Relaxed structures: Rb2TeCl2Br4

In Rb2TeCl2Br4, one Te atom in 4 was replaced by Al, S or Sb. All runs used one cell of 36 atoms, in which the atoms and the lattice relaxed.

Rb2TeCl2Br4 (I4/m), relaxed in PBEsol:
{"group": "I4/m", "cell": {"a": 7.509, "c": 10.469}, "sites": [["Br", "8h", 0.2346, 0.743, 0.5], ["Cl", "4e", 0, 0, 0.2427], ["Rb", "4d", 0, 0.5, 0.25], ["Te", "2a", 0, 0, 0]]}

Rb2TeCl2Br4 (I4/m), relaxed in HSE06:
{"group": "I4/m", "cell": {"a": 7.709, "c": 10.74}, "sites": [["Br", "8h", 0.2368, 0.2585, 0], ["Cl", "4e", 0, 0, 0.2362], ["Rb", "4d", 0, 0.5, 0.25], ["Te", "2a", 0, 0, 0]]}

Al substituting for Te in Rb2TeCl2Br4 (I4/m), 1 in 4, relaxed in PBEsol:
{"group": "I4/m", "cell": {"a": 10.3, "c": 21.605}, "sites": [["Al", "2a", 0, 0, 0], ["Br", "8h", 0.0025, 0.243, 0], ["Br", "8h", 0.0119, 0.2617, 0.5], ["Br", "16i", 0.0386, 0.7578, 0.2502], ["Cl", "4e", 0, 0, 0.1074], ["Cl", "4e", 0, 0, 0.3825], ["Cl", "8g", 0, 0.5, 0.1326], ["Rb", "16i", 0.2363, 0.2435, 0.1182], ["Te", "2b", 0, 0, 0.5], ["Te", "4d", 0, 0.5, 0.25]]}

Al substituting for Te in Rb2TeCl2Br4 (I4/m), 1 in 4, relaxed in r2SCAN:
{"group": "I4/m", "cell": {"a": 10.53, "c": 21.472}, "sites": [["Al", "2a", 0, 0, 0], ["Br", "8h", 0.0027, 0.2397, 0], ["Br", "8h", 0.0142, 0.2561, 0.5], ["Br", "16i", 0.03, 0.754, 0.2504], ["Cl", "4e", 0, 0, 0.1081], ["Cl", "4e", 0, 0, 0.3819], ["Cl", "8g", 0, 0.5, 0.1318], ["Rb", "16i", 0.2344, 0.2423, 0.1185], ["Te", "2b", 0, 0, 0.5], ["Te", "4d", 0, 0.5, 0.25]]}

Al substituting for Te in Rb2TeCl2Br4 (I4/m), 1 in 4, relaxed in HSE06:
{"group": "I4/m", "cell": {"a": 10.771, "c": 21.483}, "sites": [["Al", "2a", 0, 0, 0], ["Br", "8h", 0.0027, 0.765, 0], ["Br", "8h", 0.0039, 0.248, 0.5], ["Br", "16i", 0.0231, 0.7476, 0.2506], ["Cl", "4e", 0, 0, 0.1078], ["Cl", "4e", 0, 0, 0.3836], ["Cl", "8g", 0, 0.5, 0.1328], ["Rb", "16i", 0.2283, 0.2369, 0.1172], ["Te", "2b", 0, 0, 0.5], ["Te", "4d", 0, 0.5, 0.25]]}

S substituting for Te in Rb2TeCl2Br4 (I4/m), 1 in 4, relaxed in PBEsol:
{"group": "I4/m", "cell": {"a": 10.501, "c": 20.849}, "sites": [["Br", "8h", 0.0006, 0.2368, 0], ["Br", "8h", 0.002, 0.2577, 0.5], ["Br", "16i", 0.0174, 0.7564, 0.2494], ["Cl", "4e", 0, 0, 0.1111], ["Cl", "4e", 0, 0, 0.3784], ["Cl", "8g", 0, 0.5, 0.1279], ["Rb", "16i", 0.2453, 0.2477, 0.123], ["S", "2a", 0, 0, 0], ["Te", "2b", 0, 0, 0.5], ["Te", "4d", 0, 0.5, 0.25]]}

S substituting for Te in Rb2TeCl2Br4 (I4/m), 1 in 4, relaxed in r2SCAN:
{"group": "I4/m", "cell": {"a": 10.667, "c": 20.992}, "sites": [["Br", "8h", 0.0002, 0.7647, 0], ["Br", "8h", 0.0009, 0.2549, 0.5], ["Br", "16i", 0.0128, 0.7538, 0.2495], ["Cl", "4e", 0, 0, 0.1113], ["Cl", "4e", 0, 0, 0.3789], ["Cl", "8g", 0, 0.5, 0.1284], ["Rb", "16i", 0.2456, 0.2478, 0.1234], ["S", "2a", 0, 0, 0], ["Te", "2b", 0, 0, 0.5], ["Te", "4d", 0, 0.5, 0.25]]}

S substituting for Te in Rb2TeCl2Br4 (I4/m), 1 in 4, relaxed in HSE06:
{"group": "I4/m", "cell": {"a": 10.789, "c": 21.373}, "sites": [["Br", "8h", 0.001, 0.2508, 0.5], ["Br", "8h", 0.0014, 0.7697, 0], ["Br", "16i", 0.016, 0.7497, 0.2494], ["Cl", "4e", 0, 0, 0.1081], ["Cl", "4e", 0, 0, 0.3816], ["Cl", "8g", 0, 0.5, 0.1311], ["Rb", "16i", 0.2444, 0.248, 0.1231], ["S", "2a", 0, 0, 0], ["Te", "2b", 0, 0, 0.5], ["Te", "4d", 0, 0.5, 0.25]]}

Sb substituting for Te in Rb2TeCl2Br4 (I4/m), 1 in 4, spin-polarized, relaxed in PBEsol:
{"group": "I4/m", "cell": {"a": 10.593, "c": 20.95}, "sites": [["Br", "8h", 0.0035, 0.2529, 0], ["Br", "8h", 0.0038, 0.2549, 0.5], ["Br", "16i", 0.0162, 0.7545, 0.2499], ["Cl", "4e", 0, 0, 0.1206], ["Cl", "4e", 0, 0, 0.3788], ["Cl", "8g", 0, 0.5, 0.1287], ["Rb", "16i", 0.249, 0.2493, 0.1243], ["Sb", "2a", 0, 0, 0], ["Te", "2b", 0, 0, 0.5], ["Te", "4d", 0, 0.5, 0.25]]}

Sb substituting for Te in Rb2TeCl2Br4 (I4/m), 1 in 4, spin-polarized, relaxed in r2SCAN:
{"group": "I4/m", "cell": {"a": 10.753, "c": 21.106}, "sites": [["Br", "8h", 0.0024, 0.2523, 0.5], ["Br", "8h", 0.0026, 0.2498, 0], ["Br", "16i", 0.011, 0.7522, 0.2499], ["Cl", "4e", 0, 0, 0.1199], ["Cl", "4e", 0, 0, 0.3792], ["Cl", "8g", 0, 0.5, 0.1291], ["Rb", "16i", 0.2492, 0.2494, 0.1247], ["Sb", "2a", 0, 0, 0], ["Te", "2b", 0, 0, 0.5], ["Te", "4d", 0, 0.5, 0.25]]}

Sb substituting for Te in Rb2TeCl2Br4 (I4/m), 1 in 4, spin-polarized, relaxed in HSE06:
{"group": "I4/m", "cell": {"a": 10.871, "c": 21.57}, "sites": [["Br", "8h", 0.0072, 0.2461, 0], ["Br", "8h", 0.0075, 0.2485, 0.5], ["Br", "16i", 0.0218, 0.7477, 0.2499], ["Cl", "4e", 0, 0, 0.1169], ["Cl", "4e", 0, 0, 0.3824], ["Cl", "8g", 0, 0.5, 0.1323], ["Rb", "16i", 0.2487, 0.25, 0.1241], ["Sb", "2a", 0, 0, 0], ["Te", "2b", 0, 0, 0.5], ["Te", "4d", 0, 0.5, 0.25]]}
